Relaxed structures: Pbcn W2C(101) on R-3m LaSb5O12(10-11)

2 cells of W2C(101) on 2 of LaSb5O12(10-11), with [10-1] along [01-1-1]; the film is strained by +4.0% and −3.5% in the plane and −0.1% along its normal. The learned potential PET-MAD placed the film on the substrate, for up to three pairs of terminations. DFT then relaxed up to 6 Å on each side of the interface, with the rest of the substrate held and the rest of the film rigid, and the same atoms of each slab alone.

The interface (28 C, 8 La, 96 O, 40 Sb and 56 W atoms), relaxed in r2SCAN+rVV10:
228
Lattice="3.0515 6.1866 0 -10.7449 6.1866 0 0 0 50.4" pbc="T T F"
O -6.254 8.599 6.962
O -1.379 7.828 7.162
Sb -3.046 6.872 7.374
Sb -3.035 2.374 8.375
Sb -6.695 8.94 8.691
O -2.518 5.581 8.801
O -3.909 7.928 8.817
O -0.196 1.456 8.96
O -6.224 10.933 8.954
O -8.441 9.483 9.329
O -4.41 3.24 9.521
O 0.075 6.935 9.475
O -6.793 7.066 9.481
O -0.033 4.337 9.606
O -6.663 4.441 9.693
Sb 0.634 2.589 10.254
Sb -8.074 5.66 10.332
Sb -1.201 5.703 10.35
La 2.271 5.796 10.363
Sb -3.052 8.855 10.362
La -4.621 5.775 10.517
O -9.282 7.056 10.929
O -2.442 7.106 11.046
O -4.794 8.334 11.195
O -2.466 4.495 11.261
O -0.917 2.006 11.404
O -6.276 10.752 11.479
O 1.427 3.594 11.825
O -5.371 3.603 11.931
O -6.829 5.94 11.889
O 0.019 5.94 11.895
Sb -2.308 2.884 12.455
Sb -6.154 9.082 12.472
O -4.504 5.778 13.041
O 2.394 5.778 13.041
Sb -6.168 4.743 13.321
Sb 0.731 4.743 13.321
O -0.933 3.709 13.601
O -4.78 9.896 13.601
Sb -10.039 6.626 14.203
Sb -3.141 6.626 14.203
O -5.478 3.558 14.742
O 1.42 3.558 14.742
O -6.926 5.886 14.742
O -0.027 5.886 14.742
O -0.657 1.285 15.367
O -2.985 5.029 15.367
O -4.504 7.472 15.367
O -6.832 11.215 15.367
O -3.01 2.417 15.573
O -6.857 8.604 15.573
Sb -4.244 3.795 16.265
La -0.795 3.795 16.265
Sb -6.168 6.888 16.265
Sb 0.731 6.888 16.265
Sb -8.091 9.981 16.265
La -4.642 9.981 16.265
O -5.478 5.172 16.958
O 1.42 5.172 16.958
O -7.831 6.304 17.164
O -0.933 6.304 17.164
O -9.351 8.747 17.164
O -2.452 8.747 17.164
O -1.563 1.703 17.789
O -3.01 4.031 17.789
O -5.41 7.89 17.789
O -6.857 10.218 17.789
Sb -9.195 7.151 18.327
Sb -2.296 7.151 18.327
O -0.657 3.88 18.93
O -4.504 10.067 18.93
Sb -2.321 2.846 19.21
Sb -6.168 9.033 19.21
O -7.831 7.998 19.489
O -0.933 7.998 19.489
Sb -6.192 4.728 20.092
Sb 0.706 4.728 20.092
O -1.631 1.661 20.63
O -3.079 3.989 20.63
O -5.478 7.847 20.63
O -6.926 10.175 20.63
O 0.862 3.131 21.255
O -7.555 5.574 21.255
O -0.657 5.574 21.255
O -2.985 9.318 21.255
O -9.909 6.707 21.461
O -3.01 6.707 21.461
Sb -0.398 1.897 22.154
Sb -2.321 4.991 22.154
La -7.693 8.084 22.154
Sb -4.244 8.084 22.154
La -0.795 8.084 22.154
Sb -6.168 11.177 22.154
O -1.631 3.275 22.846
O -5.478 9.461 22.846
O -3.985 4.407 23.053
O -5.504 6.85 23.053
O 1.395 6.85 23.053
O -7.831 10.594 23.053
O 0.836 2.134 23.677
O -8.461 5.992 23.677
O -1.563 5.992 23.677
O -3.01 8.321 23.677
Sb -5.348 5.253 24.216
Sb 1.55 5.253 24.216
O -7.555 8.17 24.818
O -0.657 8.17 24.818
Sb -9.219 7.135 25.098
Sb -2.321 7.135 25.098
O -3.908 5.992 25.351
O 2.947 6.045 25.356
Sb -2.34 2.751 26.031
Sb -6.171 8.946 25.962
O -8.543 5.883 26.447
O 0.789 2.054 26.529
O -1.577 6.061 26.629
O -3.165 8.145 26.685
O -6.03 7.226 26.917
O 1.02 7.295 26.986
O -7.509 9.726 27.19
O -3.792 3.368 27.276
O -6.143 4.622 27.386
O 0.906 4.715 27.478
La -3.793 5.889 27.833
La -7.708 12.287 27.918
Sb -7.317 6.099 27.952
Sb -9.188 9.178 28.107
Sb -2.438 9.161 28.243
Sb -0.342 6.139 28.252
O -8.523 7.445 28.713
O -5.612 11.053 28.773
O -1.757 4.703 28.853
O -0.111 2.322 28.958
O -6.042 6.542 29.34
O -2.121 7.466 29.266
O -4.58 4.143 29.59
O -3.973 8.894 29.57
O -8.357 10.182 29.637
Sb -1.559 3.163 30.024
Sb -5.827 9.533 30.002
O 1.574 6.314 30.71
Sb -4.919 5.777 30.75
O -0.02 3.946 31.138
W -3.006 7.678 31.243
O -7.98 4.668 31.324
W 1.893 4.492 31.538
W -1.172 0.74 32.506
W -6.59 3.805 32.536
W -9.273 5.559 32.637
C -1.681 6.756 32.565
C -9.983 7.533 32.577
C -7.238 9.884 32.563
W -3.965 2.515 32.718
C -4.659 4.461 32.781
W 0.077 3.335 33.106
W -2.715 5.087 33.172
W -8.109 8.122 33.228
W -5.205 6.494 33.289
W -0.417 6.336 34.194
W -2.992 7.724 34.243
W -8.39 10.864 34.249
W -5.888 9.503 34.254
C -1.203 4.39 34.463
C -6.587 7.51 34.521
C -3.797 9.757 34.539
C 1.622 6.685 34.577
W -2.162 2.534 34.794
W -7.575 5.651 34.816
W -10.194 7.254 34.834
W -4.865 4.18 34.89
W 0.132 3.686 35.995
W -2.472 5.294 35.976
W -5.238 6.809 36.006
W -7.866 8.389 36.019
C -3.401 3.451 36.276
C -8.786 6.533 36.281
C -3.251 7.305 36.29
C -8.643 10.411 36.29
W 1.419 6.249 36.6
W -1.237 7.768 36.563
W -3.946 9.33 36.591
W -6.627 10.848 36.576
W -4.695 4.343 37.727
W -10.068 7.437 37.727
W -2.01 2.817 37.755
W -7.382 5.911 37.755
C 0.128 7.165 38.041
C -5.244 10.258 38.041
C -0.024 3.281 38.053
C -5.396 6.374 38.053
W -0.756 5.303 38.313
W -3.409 6.885 38.327
W -6.128 8.396 38.313
W -8.781 9.978 38.327
W 1.544 6.48 39.473
W -1.093 8.067 39.52
W -3.828 9.573 39.473
W -6.465 11.161 39.52
C -4.902 3.884 39.781
C -2.016 6.226 39.797
C -10.274 6.977 39.781
C -7.389 9.319 39.797
W -2.902 4.373 40.038
W -8.274 7.466 40.038
W -0.235 2.823 40.083
W -5.607 5.917 40.083
W -0.618 5.635 41.306
W -3.305 7.19 41.284
W -5.99 8.728 41.306
W -8.678 10.284 41.284
C -1.489 3.736 41.515
C -6.862 6.83 41.515
C 1.355 6.064 41.642
C -4.018 9.157 41.642
W -2.405 1.868 41.723
W -7.777 4.961 41.723
W -5.108 3.54 41.833
W -10.48 6.633 41.833
W 0.103 3.015 42.732
W -5.269 6.109 42.732
W -2.832 4.524 42.875
W -8.205 7.617 42.875
W -1.572 7.164 43.227
W -6.945 10.258 43.227
C -3.627 2.727 43.292
C -9 5.82 43.292
C -3.435 6.463 43.435
C -8.808 9.557 43.435

The slab of R-3m LaSb5O12(10-11) alone (8 La, 96 O and 40 Sb atoms), relaxed in r2SCAN+rVV10:
144
Lattice="3.0515 6.1866 0 -10.7449 6.1866 0 0 0 38.4" pbc="T T F"
O -6.254 8.599 6.955
O -1.379 7.828 7.155
Sb -3.046 6.872 7.367
Sb -3.035 2.374 8.368
Sb -6.695 8.94 8.685
O -2.518 5.581 8.795
O -3.909 7.928 8.811
O -6.224 10.933 8.947
O -0.196 1.456 8.954
O -8.441 9.483 9.322
O -4.41 3.24 9.514
O 0.075 6.935 9.468
O -6.793 7.066 9.475
O -0.033 4.337 9.6
O -6.663 4.441 9.686
Sb 0.634 2.589 10.247
Sb -8.074 5.66 10.326
Sb -1.201 5.703 10.343
La 2.271 5.796 10.357
Sb -3.052 8.855 10.355
La -4.621 5.775 10.51
O -9.282 7.056 10.922
O -2.442 7.106 11.04
O -4.794 8.334 11.188
O -2.466 4.495 11.254
O -0.917 2.006 11.397
O -6.276 10.752 11.472
O 1.427 3.594 11.819
O -5.371 3.603 11.925
O -6.829 5.94 11.882
O 0.019 5.94 11.889
Sb -2.308 2.884 12.448
Sb -6.154 9.082 12.465
O -4.504 5.778 13.035
O 2.394 5.778 13.035
Sb -6.168 4.743 13.315
Sb 0.731 4.743 13.315
O -0.933 3.709 13.594
O -4.78 9.896 13.594
Sb -10.039 6.626 14.197
Sb -3.141 6.626 14.197
O -5.478 3.558 14.735
O 1.42 3.558 14.735
O -6.926 5.886 14.735
O -0.027 5.886 14.735
O -0.657 1.285 15.36
O -2.985 5.029 15.36
O -4.504 7.472 15.36
O -6.832 11.215 15.36
O -3.01 2.417 15.566
O -6.857 8.604 15.566
Sb -4.244 3.795 16.259
La -0.795 3.795 16.259
Sb -6.168 6.888 16.259
Sb 0.731 6.888 16.259
Sb -8.091 9.981 16.259
La -4.642 9.981 16.259
O -5.478 5.172 16.951
O 1.42 5.172 16.951
O -7.831 6.304 17.157
O -0.933 6.304 17.157
O -9.351 8.747 17.157
O -2.452 8.747 17.157
O -1.563 1.703 17.782
O -3.01 4.031 17.782
O -5.41 7.89 17.782
O -6.857 10.218 17.782
Sb -9.195 7.151 18.321
Sb -2.296 7.151 18.321
O -0.657 3.88 18.923
O -4.504 10.067 18.923
Sb -2.321 2.846 19.203
Sb -6.168 9.033 19.203
O -7.831 7.998 19.483
O -0.933 7.998 19.483
Sb -6.192 4.728 20.085
Sb 0.706 4.728 20.085
O -1.631 1.661 20.624
O -3.079 3.989 20.624
O -5.478 7.847 20.624
O -6.926 10.175 20.624
O 0.862 3.131 21.248
O -7.555 5.574 21.248
O -0.657 5.574 21.248
O -2.985 9.318 21.248
O -9.909 6.707 21.455
O -3.01 6.707 21.455
Sb -0.398 1.897 22.147
Sb -2.321 4.991 22.147
La -7.693 8.084 22.147
Sb -4.244 8.084 22.147
La -0.795 8.084 22.147
Sb -6.168 11.177 22.147
O -1.631 3.275 22.84
O -5.478 9.461 22.84
O -3.985 4.407 23.046
O -5.504 6.85 23.046
O 1.395 6.85 23.046
O -7.831 10.594 23.046
O 0.836 2.134 23.671
O -8.461 5.992 23.671
O -1.563 5.992 23.671
O -3.01 8.321 23.671
Sb -5.348 5.253 24.209
Sb 1.55 5.253 24.209
O -7.555 8.17 24.811
O -0.657 8.17 24.811
Sb -9.219 7.135 25.091
Sb -2.321 7.135 25.091
O -3.972 6.061 25.375
O 2.924 6.102 25.362
Sb -2.334 2.796 25.934
Sb -6.175 8.988 25.945
O -8.494 5.945 26.509
O -1.643 5.949 26.521
O -3.1 8.273 26.487
O 0.834 2.109 26.576
O 0.85 7.308 26.914
O -7.551 9.863 27.008
O -6.012 7.377 27.131
O -3.676 3.526 27.243
O -6.044 4.759 27.376
O 0.804 4.822 27.475
La -3.864 6.098 27.916
Sb -7.279 6.174 28.053
Sb -0.401 6.221 28.064
Sb -2.379 9.204 28.063
Sb -9.112 9.29 28.14
La -7.694 12.275 28.055
O -1.81 7.428 28.723
O -8.435 7.552 28.786
O -1.668 4.801 28.922
O -8.552 4.946 28.93
O -4.064 8.631 28.906
O -0.026 2.401 29.08
O 0.806 7.15 29.428
O -8.294 10.422 29.436
O -4.597 3.957 29.603
O -5.978 6.308 29.592
Sb -1.755 2.938 29.719
Sb -5.448 9.509 30.038
Sb -5.47 5.026 31.04
O -4.077 10.261 31.239
O -2.184 3.253 31.44

The strained slab of Pbcn W2C(101) alone (28 C and 56 W atoms), relaxed in r2SCAN+rVV10:
84
Lattice="3.0515 6.1866 0 -10.7449 6.1866 0 0 0 25.6" pbc="T T F"
W 1.923 4.51 6.947
W -3.45 7.603 6.947
C -4.582 4.473 7.614
C -9.954 7.566 7.614
W -1.125 0.771 7.789
W -6.497 3.865 7.789
C -1.777 6.779 7.756
C -7.149 9.872 7.756
W -3.924 2.491 7.942
W -9.296 5.585 7.942
W 0.15 3.253 8.42
W -2.744 5.029 8.407
W -5.223 6.346 8.42
W -8.117 8.122 8.407
W -0.43 6.26 9.348
W -5.802 9.353 9.348
W -3.057 7.717 9.454
W -8.43 10.81 9.454
C -1.215 4.335 9.697
C -6.587 7.429 9.697
C 1.6 6.665 9.763
C -3.772 9.758 9.763
W -2.234 2.506 9.953
W -4.817 4.109 10.041
W -7.607 5.599 9.953
W -10.189 7.202 10.041
W 0.145 3.657 11.177
W -2.48 5.24 11.19
W -5.227 6.75 11.177
W -7.852 8.333 11.19
C -3.411 3.391 11.481
C -8.784 6.485 11.481
C -3.25 7.268 11.51
C -8.622 10.361 11.51
W 1.411 6.201 11.79
W -1.21 7.682 11.765
W -3.962 9.295 11.79
W -6.583 10.776 11.765
W -4.686 4.298 12.923
W -10.059 7.391 12.923
W -2.001 2.771 12.951
W -7.373 5.865 12.951
C -0.015 3.235 13.248
C -5.387 6.328 13.248
C 0.137 7.119 13.237
C -5.236 10.212 13.237
W -0.747 5.257 13.509
W -3.4 6.838 13.522
W -6.119 8.35 13.509
W -8.773 9.932 13.522
W 1.553 6.434 14.669
W -1.084 8.021 14.716
W -3.819 9.527 14.669
W -6.456 11.114 14.716
C -4.893 3.838 14.977
C -2.007 6.18 14.993
C -10.265 6.931 14.977
C -7.38 9.273 14.993
W -2.893 4.327 15.234
W -8.265 7.42 15.234
W -0.226 2.777 15.279
W -5.598 5.87 15.279
W -0.609 5.589 16.502
W -3.296 7.144 16.48
W -5.981 8.682 16.502
W -8.669 10.238 16.48
C -1.48 3.69 16.711
C -6.853 6.784 16.711
C 1.364 6.018 16.838
C -4.009 9.111 16.838
W -2.396 1.822 16.919
W -7.768 4.915 16.919
W -5.099 3.494 17.029
W -10.471 6.587 17.029
W 0.112 2.969 17.928
W -5.26 6.063 17.928
W -2.823 4.478 18.071
W -8.196 7.571 18.071
W -1.563 7.118 18.423
W -6.936 10.212 18.423
C -3.618 2.681 18.488
C -8.991 5.774 18.488
C -3.427 6.417 18.631
C -8.799 9.511 18.631

The interface (28 C, 8 La, 96 O, 40 Sb and 56 W atoms), relaxed in r2SCAN+rVV10:
228
Lattice="3.0515 6.1866 0 -10.7449 6.1866 0 0 0 50.4" pbc="T T F"
O -6.254 8.599 7.096
O -1.379 7.828 7.296
Sb -3.046 6.872 7.508
Sb -3.035 2.374 8.509
Sb -6.695 8.94 8.825
O -2.518 5.581 8.935
O -3.909 7.928 8.951
O -0.196 1.456 9.094
O -6.224 10.933 9.088
O -8.441 9.483 9.463
O 0.075 6.935 9.609
O -6.793 7.066 9.615
O -4.41 3.24 9.655
O -0.033 4.337 9.74
O -6.663 4.441 9.826
Sb 0.634 2.589 10.388
Sb -8.074 5.66 10.466
Sb -1.201 5.703 10.483
La 2.271 5.796 10.497
Sb -3.052 8.855 10.496
La -4.621 5.775 10.651
O -9.282 7.056 11.063
O -2.442 7.106 11.18
O -4.794 8.334 11.329
O -2.466 4.495 11.394
O -0.917 2.006 11.538
O -6.276 10.752 11.613
O 1.427 3.594 11.959
O -6.829 5.94 12.023
O 0.019 5.94 12.029
O -5.371 3.603 12.065
Sb -2.308 2.884 12.589
Sb -6.154 9.082 12.606
O -4.504 5.778 13.175
O 2.394 5.778 13.175
Sb -6.168 4.743 13.455
Sb 0.731 4.743 13.455
O -0.933 3.709 13.735
O -4.78 9.896 13.735
Sb -10.039 6.626 14.337
Sb -3.141 6.626 14.337
O -5.478 3.558 14.876
O 1.42 3.558 14.876
O -6.926 5.886 14.876
O -0.027 5.886 14.876
O -0.657 1.285 15.5
O -2.985 5.029 15.5
O -4.504 7.472 15.5
O -6.832 11.215 15.5
O -3.01 2.417 15.707
O -6.857 8.604 15.707
Sb -4.244 3.795 16.399
La -0.795 3.795 16.399
Sb -6.168 6.888 16.399
Sb 0.731 6.888 16.399
Sb -8.091 9.981 16.399
La -4.642 9.981 16.399
O -5.478 5.172 17.092
O 1.42 5.172 17.092
O -7.831 6.304 17.298
O -0.933 6.304 17.298
O -9.351 8.747 17.298
O -2.452 8.747 17.298
O -1.563 1.703 17.923
O -3.01 4.031 17.923
O -5.41 7.89 17.923
O -6.857 10.218 17.923
Sb -9.195 7.151 18.461
Sb -2.296 7.151 18.461
O -0.657 3.88 19.064
O -4.504 10.067 19.064
Sb -2.321 2.846 19.343
Sb -6.168 9.033 19.343
O -7.831 7.998 19.623
O -0.933 7.998 19.623
Sb -6.192 4.728 20.226
Sb 0.706 4.728 20.226
O -1.631 1.661 20.764
O -3.079 3.989 20.764
O -5.478 7.847 20.764
O -6.926 10.175 20.764
O 0.862 3.131 21.389
O -7.555 5.574 21.389
O -0.657 5.574 21.389
O -2.985 9.318 21.389
O -9.909 6.707 21.595
O -3.01 6.707 21.595
Sb -0.398 1.897 22.288
Sb -2.321 4.991 22.288
La -7.693 8.084 22.288
Sb -4.244 8.084 22.288
La -0.795 8.084 22.288
Sb -6.168 11.177 22.288
O -1.631 3.275 22.98
O -5.478 9.461 22.98
O -3.985 4.407 23.186
O -5.504 6.85 23.186
O 1.395 6.85 23.186
O -7.831 10.594 23.186
O 0.836 2.134 23.811
O -8.461 5.992 23.811
O -1.563 5.992 23.811
O -3.01 8.321 23.811
Sb -5.348 5.253 24.35
Sb 1.55 5.253 24.35
O -7.555 8.17 24.952
O -0.657 8.17 24.952
Sb -9.219 7.135 25.232
Sb -2.321 7.135 25.232
O -3.951 6.038 25.504
O 2.859 6.157 25.54
Sb -6.254 9.052 26.112
Sb -2.387 2.732 26.214
O -3.116 8.296 26.536
O -8.621 5.931 26.644
O 0.845 2.108 26.734
O -1.574 6.018 26.72
O -6.122 7.36 27.097
O -3.804 3.607 27.254
O -6.189 4.756 27.371
O -7.601 9.89 27.384
O 0.791 7.417 27.549
O 0.873 4.869 27.921
La -3.913 6.099 28.022
Sb -7.334 6.168 28.108
Sb -2.458 9.241 28.121
La -0.014 0.023 28.18
Sb -9.223 9.262 28.381
Sb -0.518 6.205 28.455
O -4.189 8.557 28.728
O -1.865 7.543 28.941
O -8.465 7.56 28.95
O -8.641 5.023 29.042
O -1.839 4.872 29.067
O -0.146 2.372 29.166
O -5.965 6.44 29.499
O -4.808 4.109 29.615
Sb -5.804 9.289 29.607
Sb -1.756 3.179 30.127
O -8.323 10.344 30.149
O 0.348 6.455 30.239
O -4.239 9.851 30.932
Sb -5.814 5.127 31.046
O -0.21 3.949 31.274
W -8.029 10.543 32.049
W -0.053 5.857 32.107
C -2.052 5.612 32.277
C -10.212 6.166 32.412
C -7.294 8.57 32.35
W -5.374 9.185 32.414
C -4.884 3.191 32.539
W -2.649 7.577 32.572
W -9.175 7.883 32.901
W -1.387 3.67 33.017
W -3.866 4.891 32.953
W -6.692 6.672 33.076
W -0.876 0.664 33.816
W -3.497 2.296 33.939
W -8.855 5.344 33.868
C 0.06 2.508 34.139
W -6.202 3.758 34.132
C 0.209 6.396 34.136
C -5.301 5.621 34.311
C -5.182 9.483 34.391
W 0.996 4.36 34.45
W -1.743 5.918 34.528
W -4.372 7.472 34.556
W -7.193 8.997 34.601
W -1.318 3.16 35.701
W -6.735 6.281 35.736
W -9.518 7.812 35.705
W -4.074 4.725 35.79
C -8.729 5.79 35.94
C -3.313 2.664 35.979
C -3.156 6.577 36.021
C -8.598 9.666 36.011
W 0.403 6.814 36.256
W -2.274 8.439 36.326
W -7.705 11.556 36.257
W -5.025 9.975 36.378
W -1.902 5.672 37.442
W -7.274 8.766 37.442
W 0.785 4.105 37.47
W -4.587 7.199 37.47
C -1.201 3.642 37.767
C 1.699 5.944 37.755
C -6.573 6.735 37.767
C -3.674 9.038 37.755
W -0.469 1.62 38.028
W -3.188 3.131 38.041
W -5.841 4.713 38.028
W -8.56 6.225 38.041
W 0.291 6.622 39.206
W -2.443 8.113 39.233
W -5.082 9.715 39.206
W -7.815 11.206 39.233
C -4.594 3.797 39.463
C -1.687 6.123 39.519
C -9.966 6.891 39.463
C -7.059 9.217 39.519
W -1.007 4.096 39.8
W -3.689 5.648 39.769
W -6.379 7.189 39.8
W -9.062 8.742 39.769
W -3.34 2.925 40.946
W -8.713 6.018 40.946
W -0.57 1.308 40.991
W -5.942 4.401 40.991
C 0.46 7.061 41.236
C -4.912 10.154 41.236
C 0.29 3.173 41.256
C -5.083 6.266 41.256
W 1.183 5.007 41.493
W -4.189 8.1 41.493
W -1.508 6.49 41.612
W -6.88 9.584 41.612
W -1.301 3.868 42.486
W -6.674 6.961 42.486
W -3.712 5.362 42.608
W -9.084 8.455 42.608
C -2.961 7.21 43.048
W -2.133 9.03 43.048
C -8.333 10.303 43.048
W -7.506 12.123 43.048
W -2.308 1.505 43.113
W -7.68 4.598 43.113
C -3.198 3.417 43.272
C -8.57 6.511 43.272

The strained slab of Pbcn W2C(101) alone (28 C and 56 W atoms), relaxed in r2SCAN+rVV10:
84
Lattice="3.0515 6.1866 0 -10.7449 6.1866 0 0 0 25.6" pbc="T T F"
C -2.091 5.515 7.191
C -7.463 8.608 7.191
W -0.12 5.878 7.444
W -5.492 8.972 7.444
C -4.914 3.143 7.505
C -10.286 6.236 7.505
W -2.741 7.532 7.572
W -8.114 10.625 7.572
W -3.903 4.824 7.951
W -9.275 7.917 7.952
W -1.396 3.623 8.06
W -6.768 6.716 8.06
W -3.503 2.223 8.926
W -8.875 5.317 8.926
W -0.878 0.675 9.036
W -6.251 3.768 9.036
C 0.006 2.527 9.25
C -5.367 5.62 9.25
C 0.161 6.367 9.356
C -5.211 9.46 9.356
W 0.955 4.344 9.567
W -1.843 5.841 9.573
W -4.418 7.437 9.567
W -7.216 8.934 9.573
W -1.402 3.181 10.753
W -4.149 4.694 10.772
W -6.774 6.274 10.753
W -9.522 7.787 10.772
C -3.385 2.656 10.989
C -8.758 5.749 10.989
C -3.216 6.546 11.064
C -8.589 9.639 11.064
W -2.347 8.431 11.345
W -7.72 11.525 11.345
W 0.335 6.829 11.363
W -5.037 9.923 11.363
W 0.744 4.075 12.511
W -1.943 5.643 12.483
W -4.628 7.169 12.511
W -7.315 8.736 12.483
C -1.242 3.612 12.808
C 1.658 5.915 12.797
C -6.614 6.705 12.808
C -3.714 9.008 12.797
W -0.509 1.59 13.069
W -3.229 3.102 13.082
W -5.882 4.683 13.069
W -8.601 6.195 13.082
W 0.25 6.592 14.248
W -5.122 9.685 14.248
W -2.484 8.083 14.274
W -7.856 11.176 14.274
C -4.635 3.768 14.504
C -10.007 6.861 14.504
C -1.727 6.093 14.56
C -7.1 9.187 14.56
W -1.047 4.066 14.841
W -3.73 5.619 14.81
W -6.42 7.16 14.841
W -9.103 8.712 14.81
W -0.611 1.278 16.033
W -3.381 2.895 15.987
W -5.983 4.371 16.033
W -8.753 5.988 15.987
C 0.249 3.143 16.297
C -5.124 6.236 16.297
C 0.419 7.031 16.277
C -4.953 10.124 16.277
W 1.143 4.977 16.534
W -4.23 8.07 16.534
W -1.549 6.46 16.654
W -6.921 9.554 16.654
W -1.342 3.838 17.527
W -6.715 6.931 17.527
W -3.752 5.332 17.649
W -9.125 8.425 17.649
C -3.002 7.18 18.089
W -2.174 9 18.089
C -8.374 10.274 18.089
W -7.546 12.093 18.089
W -2.349 1.475 18.154
W -7.721 4.568 18.154
C -3.238 3.387 18.313
C -8.611 6.481 18.313
